Relaxed structures: Fm-3m PbS(100) on Pbam PbZrO3(001)

4 cells of PbS(100) on 1 of PbZrO3(001), with [001] along [100]; the film is strained by −0.7% and −1.1% in the plane and +0.5% along its normal. The learned potential PET-MAD placed the film on the substrate, for up to three pairs of terminations. DFT then relaxed up to 6 Å on each side of the interface, with the rest of the substrate held and the rest of the film rigid, and the same atoms of each slab alone.

The strained slab of Fm-3m PbS(100) alone (32 Pb and 32 S atoms), relaxed in r2SCAN+rVV10:
64
Lattice="5.8805 0 0 0 11.8044 0 0 0 34.56" pbc="T T F"
Pb 1.401 1.472 6.853
S 4.347 1.472 6.911
S 1.407 4.423 6.911
Pb 4.341 4.423 6.853
Pb 1.401 7.374 6.853
S 4.347 7.374 6.911
S 1.407 10.325 6.911
Pb 4.341 10.325 6.853
S 1.41 1.477 9.641
S 4.35 4.428 9.641
S 1.41 7.379 9.641
S 4.35 10.33 9.641
Pb 4.348 1.481 9.69
Pb 1.407 4.432 9.69
Pb 4.348 7.383 9.69
Pb 1.407 10.334 9.69
Pb 1.403 1.482 12.801
S 4.343 1.482 12.801
S 1.403 4.433 12.801
Pb 4.343 4.433 12.801
Pb 1.403 7.384 12.801
S 4.343 7.384 12.801
S 1.403 10.335 12.801
Pb 4.343 10.335 12.801
S 1.403 1.482 15.788
Pb 4.343 1.482 15.788
Pb 1.403 4.433 15.788
S 4.343 4.433 15.788
S 1.403 7.384 15.788
Pb 4.343 7.384 15.788
Pb 1.403 10.335 15.788
S 4.343 10.335 15.788
Pb 1.403 1.482 18.774
S 4.343 1.482 18.774
S 1.403 4.433 18.774
Pb 4.343 4.433 18.774
Pb 1.403 7.384 18.774
S 4.343 7.384 18.774
S 1.403 10.335 18.774
Pb 4.343 10.335 18.774
S 1.403 1.482 21.76
Pb 4.343 1.482 21.76
Pb 1.403 4.433 21.76
S 4.343 4.433 21.76
S 1.403 7.384 21.76
Pb 4.343 7.384 21.76
Pb 1.403 10.335 21.76
S 4.343 10.335 21.76
Pb 1.408 1.48 24.868
S 4.351 1.476 24.918
S 1.411 4.428 24.918
Pb 4.348 4.432 24.868
Pb 1.408 7.383 24.868
S 4.351 7.379 24.918
S 1.411 10.33 24.918
Pb 4.348 10.334 24.868
S 1.405 1.472 27.649
S 4.345 4.423 27.649
S 1.405 7.375 27.649
S 4.345 10.326 27.649
Pb 4.34 1.474 27.707
Pb 1.399 4.425 27.707
Pb 4.34 7.376 27.707
Pb 1.399 10.327 27.707

The interface (72 O, 56 Pb, 32 S and 24 Zr atoms), relaxed in r2SCAN+rVV10:
184
Lattice="5.8805 0 0 0 11.8044 0 0 0 60.48" pbc="T T F"
Pb 1.123 1.361 7.248
Pb 4.069 4.543 7.256
Pb 1.805 7.257 7.264
Pb 4.75 10.448 7.263
O 4.814 0.945 7.387
O 1.878 4.953 7.388
O 3.997 6.843 7.389
O 1.06 10.867 7.389
O 0.334 2.697 9.068
O 3.272 3.201 9.067
O 2.614 8.608 9.068
O 5.556 9.095 9.063
Zr 4.384 1.483 9.354
Zr 1.443 4.419 9.354
O 5.875 5.896 9.422
Zr 4.435 7.383 9.353
Zr 1.496 10.324 9.354
O 2.944 11.802 9.424
O 2.935 5.903 9.892
O 5.878 11.8 9.893
Pb 1.174 1.439 11.428
O 4.551 1.85 11.416
O 1.608 4.05 11.416
Pb 4.113 4.468 11.429
Pb 1.763 7.347 11.43
O 4.275 7.749 11.416
O 1.337 9.956 11.416
Pb 4.701 10.369 11.431
O 0 0 13.08
O 2.94 5.902 13.08
O 2.94 0 13.287
O 0 5.902 13.287
Zr 4.36 1.469 13.468
Zr 1.42 4.433 13.468
Zr 4.46 7.371 13.468
Zr 1.52 10.335 13.468
O 0.182 2.816 13.733
O 3.122 3.086 13.733
O 2.759 8.718 13.733
O 5.699 8.989 13.733
O 4.705 1.11 15.519
Pb 1.231 1.52 15.519
Pb 4.172 4.382 15.519
O 1.764 4.792 15.519
O 4.116 7.013 15.519
Pb 1.709 7.422 15.519
Pb 4.649 10.284 15.519
O 1.176 10.694 15.519
O 0.182 2.816 17.305
O 3.122 3.086 17.305
O 2.759 8.718 17.305
O 5.699 8.989 17.305
Zr 4.36 1.469 17.57
Zr 1.42 4.433 17.57
Zr 4.46 7.371 17.57
Zr 1.52 10.335 17.57
O 2.94 0 17.751
O 0 5.902 17.751
O 0 0 17.958
O 2.94 5.902 17.958
Pb 1.189 1.45 19.616
O 4.562 1.858 19.616
O 1.622 4.045 19.616
Pb 4.129 4.452 19.616
Pb 1.752 7.352 19.616
O 4.259 7.76 19.616
O 1.319 9.947 19.616
Pb 4.692 10.354 19.616
O 0 0 21.273
O 2.94 5.902 21.273
O 2.94 0 21.48
O 0 5.902 21.48
Zr 4.36 1.469 21.661
Zr 1.42 4.433 21.661
Zr 4.46 7.371 21.661
Zr 1.52 10.335 21.661
O 0.182 2.816 21.926
O 3.122 3.086 21.926
O 2.759 8.718 21.926
O 5.699 8.989 21.926
O 4.705 1.11 23.712
Pb 1.231 1.52 23.712
Pb 4.172 4.382 23.712
O 1.764 4.792 23.712
O 4.116 7.013 23.712
Pb 1.709 7.422 23.712
Pb 4.649 10.284 23.712
O 1.176 10.694 23.712
O 0.149 2.845 25.464
O 3.088 3.056 25.464
O 2.731 8.697 25.527
O 5.672 9.008 25.524
Zr 4.376 1.489 25.757
Zr 1.437 4.415 25.758
Zr 4.465 7.348 25.751
Zr 1.524 10.359 25.751
O 0.051 5.941 25.92
O 2.994 11.763 25.92
O 2.943 5.901 26.166
O 0.001 11.801 26.164
Pb 1.72 7.315 27.737
Pb 4.657 10.401 27.737
O 4.497 1.814 27.822
O 1.546 4.085 27.822
O 4.307 7.713 27.81
O 1.368 9.992 27.81
Pb 1.226 1.44 28.002
Pb 4.169 4.471 28.005
O 2.832 5.993 29.553
O 5.773 11.71 29.554
O 2.784 0.157 29.76
Zr 4.344 1.489 29.822
Zr 1.405 4.416 29.822
O 5.719 5.741 29.76
Zr 4.444 7.443 29.808
Zr 1.504 10.268 29.807
O 0.278 2.682 30.003
O 3.214 3.214 29.998
O 0.083 8.762 30.08
O 3.015 8.936 30.078
Pb 1.375 1.564 32.214
Pb 4.318 4.355 32.227
Pb 1.398 7.504 32.248
Pb 4.339 10.221 32.266
S 4.428 1.409 32.503
S 1.485 4.49 32.503
S 4.363 7.295 32.521
S 1.422 10.411 32.522
S 4.354 10.293 35.247
S 1.42 1.513 35.278
S 4.356 4.389 35.273
S 1.412 7.416 35.251
Pb 4.353 1.467 35.377
Pb 1.409 4.441 35.377
Pb 4.35 7.357 35.375
Pb 1.411 10.356 35.377
Pb 1.412 1.482 38.336
S 4.353 1.482 38.336
S 1.412 4.433 38.336
Pb 4.353 4.433 38.336
Pb 1.412 7.384 38.336
S 4.353 7.384 38.336
S 1.412 10.335 38.336
Pb 4.353 10.335 38.336
S 1.412 1.482 41.322
Pb 4.353 1.482 41.322
Pb 1.412 4.433 41.322
S 4.353 4.433 41.322
S 1.412 7.384 41.322
Pb 4.353 7.384 41.322
Pb 1.412 10.335 41.322
S 4.353 10.335 41.322
Pb 1.412 1.482 44.308
S 4.353 1.482 44.308
S 1.412 4.433 44.308
Pb 4.353 4.433 44.308
Pb 1.412 7.384 44.308
S 4.353 7.384 44.308
S 1.412 10.335 44.308
Pb 4.353 10.335 44.308
S 1.412 1.482 47.294
Pb 4.353 1.482 47.294
Pb 1.412 4.433 47.294
S 4.353 4.433 47.294
S 1.412 7.384 47.294
Pb 4.353 7.384 47.294
Pb 1.412 10.335 47.294
S 4.353 10.335 47.294
Pb 1.417 1.48 50.402
Pb 4.358 4.431 50.402
Pb 1.417 7.383 50.402
Pb 4.358 10.334 50.402
S 4.36 1.476 50.452
S 1.42 4.427 50.452
S 4.36 7.378 50.452
S 1.42 10.33 50.452
S 1.414 1.472 53.183
Pb 4.349 1.474 53.241
Pb 1.408 4.425 53.241
S 4.354 4.423 53.183
S 1.414 7.374 53.183
Pb 4.349 7.376 53.241
Pb 1.408 10.327 53.241
S 4.354 10.325 53.183

The interface (72 O, 56 Pb, 32 S and 24 Zr atoms), relaxed in r2SCAN+rVV10:
184
Lattice="5.8805 0 0 0 11.8044 0 0 0 60.48" pbc="T T F"
O 0.055 2.835 7.095
O 2.994 3.064 7.096
O 2.888 8.742 7.093
O 5.832 8.959 7.083
O 2.938 0.002 7.369
Zr 4.312 1.585 7.397
Zr 1.372 4.317 7.399
O 5.872 5.895 7.375
Zr 4.505 7.492 7.396
Zr 1.564 10.216 7.399
O 2.937 5.903 7.68
O 0.001 11.802 7.679
Pb 1.255 1.322 9.195
Pb 4.201 4.589 9.192
Pb 1.68 7.224 9.204
Pb 4.617 10.495 9.21
O 4.401 1.775 9.336
O 1.453 4.12 9.337
O 4.426 7.681 9.337
O 1.484 10.019 9.339
O 0.002 0 10.934
O 2.937 5.905 10.931
O 5.878 5.901 11.273
O 2.945 11.802 11.27
Zr 4.368 1.481 11.413
Zr 1.427 4.426 11.412
Zr 4.452 7.381 11.412
Zr 1.513 10.328 11.412
O 0.182 2.816 11.669
O 3.122 3.086 11.669
O 2.759 8.718 11.669
O 5.699 8.989 11.669
O 4.705 1.11 13.455
Pb 1.231 1.52 13.455
Pb 4.172 4.382 13.455
O 1.764 4.792 13.455
O 4.116 7.013 13.455
Pb 1.709 7.422 13.455
Pb 4.649 10.284 13.455
O 1.176 10.694 13.455
O 0.182 2.816 15.241
O 3.122 3.086 15.241
O 2.759 8.718 15.241
O 5.699 8.989 15.241
Zr 4.36 1.469 15.507
Zr 1.42 4.433 15.507
Zr 4.46 7.371 15.507
Zr 1.52 10.335 15.507
O 2.94 0 15.687
O 0 5.902 15.687
O 0 0 15.894
O 2.94 5.902 15.894
Pb 1.189 1.45 17.552
O 4.562 1.858 17.552
O 1.622 4.045 17.552
Pb 4.129 4.452 17.552
Pb 1.752 7.352 17.552
O 4.259 7.76 17.552
O 1.319 9.947 17.552
Pb 4.692 10.354 17.552
O 0 0 19.21
O 2.94 5.902 19.21
O 2.94 0 19.417
O 0 5.902 19.417
Zr 4.36 1.469 19.597
Zr 1.42 4.433 19.597
Zr 4.46 7.371 19.597
Zr 1.52 10.335 19.597
O 0.182 2.816 19.862
O 3.122 3.086 19.862
O 2.759 8.718 19.862
O 5.699 8.989 19.862
O 4.705 1.11 21.648
Pb 1.231 1.52 21.648
Pb 4.172 4.382 21.648
O 1.764 4.792 21.648
O 4.116 7.013 21.648
Pb 1.709 7.422 21.648
Pb 4.649 10.284 21.648
O 1.176 10.694 21.648
O 0.182 2.816 23.434
O 3.122 3.086 23.434
O 2.759 8.718 23.434
O 5.699 8.989 23.434
Zr 4.36 1.469 23.7
Zr 1.42 4.433 23.7
Zr 4.46 7.371 23.7
Zr 1.52 10.335 23.7
O 2.94 0 23.88
O 0 5.902 23.88
O 0 0 24.087
O 2.94 5.902 24.087
Pb 1.157 1.454 25.745
O 4.561 1.823 25.746
O 1.618 4.076 25.746
Pb 4.097 4.461 25.744
Pb 1.781 7.356 25.743
O 4.259 7.726 25.746
O 1.322 9.979 25.747
Pb 4.722 10.363 25.742
O 2.937 5.901 27.416
O 5.877 11.8 27.418
O 2.941 0.001 27.755
Zr 4.359 1.516 27.811
Zr 1.418 4.393 27.811
O 5.874 5.899 27.754
Zr 4.459 7.417 27.811
Zr 1.519 10.295 27.812
O 0.18 2.799 27.98
O 3.116 3.1 27.983
O 2.762 8.706 27.982
O 5.708 8.997 27.986
Pb 1.257 1.299 29.713
Pb 4.194 4.613 29.716
Pb 1.679 7.199 29.709
Pb 4.623 10.516 29.71
O 4.809 1.079 29.85
O 1.867 4.828 29.85
O 4.007 6.979 29.85
O 1.073 10.73 29.853
Pb 4.406 1.468 32.476
Pb 1.464 4.464 32.481
Pb 4.398 7.372 32.477
Pb 1.458 10.366 32.477
S 1.395 1.486 32.645
S 4.337 4.461 32.649
S 1.521 7.389 32.639
S 4.46 10.363 32.643
Pb 1.448 1.497 35.532
S 4.392 1.487 35.457
Pb 4.387 4.449 35.533
S 1.451 4.456 35.459
Pb 1.47 7.401 35.53
S 4.409 7.389 35.459
S 1.466 10.359 35.462
Pb 4.409 10.35 35.53
S 1.456 1.501 38.508
Pb 4.396 1.501 38.508
Pb 1.456 4.452 38.508
S 4.396 4.452 38.508
S 1.456 7.403 38.508
Pb 4.396 7.403 38.508
Pb 1.456 10.354 38.508
S 4.396 10.354 38.508
Pb 1.456 1.501 41.495
S 4.396 1.501 41.495
S 1.456 4.452 41.495
Pb 4.396 4.452 41.495
Pb 1.456 7.403 41.495
S 4.396 7.403 41.495
S 1.456 10.354 41.495
Pb 4.396 10.354 41.495
S 1.456 1.501 44.481
Pb 4.396 1.501 44.481
Pb 1.456 4.452 44.481
S 4.396 4.452 44.481
S 1.456 7.403 44.481
Pb 4.396 7.403 44.481
Pb 1.456 10.354 44.481
S 4.396 10.354 44.481
Pb 1.456 1.501 47.467
S 4.396 1.501 47.467
S 1.456 4.452 47.467
Pb 4.396 4.452 47.467
Pb 1.456 7.403 47.467
S 4.396 7.403 47.467
S 1.456 10.354 47.467
Pb 4.396 10.354 47.467
S 1.463 1.496 50.625
Pb 4.401 1.5 50.575
S 4.403 4.447 50.625
Pb 1.46 4.451 50.575
S 1.463 7.398 50.625
Pb 4.401 7.402 50.575
S 4.403 10.349 50.625
Pb 1.46 10.353 50.575
Pb 1.452 1.494 53.414
S 4.398 1.492 53.356
S 1.457 4.443 53.356
Pb 4.392 4.445 53.414
Pb 1.452 7.396 53.414
S 4.398 7.394 53.356
S 1.457 10.345 53.356
Pb 4.392 10.347 53.414
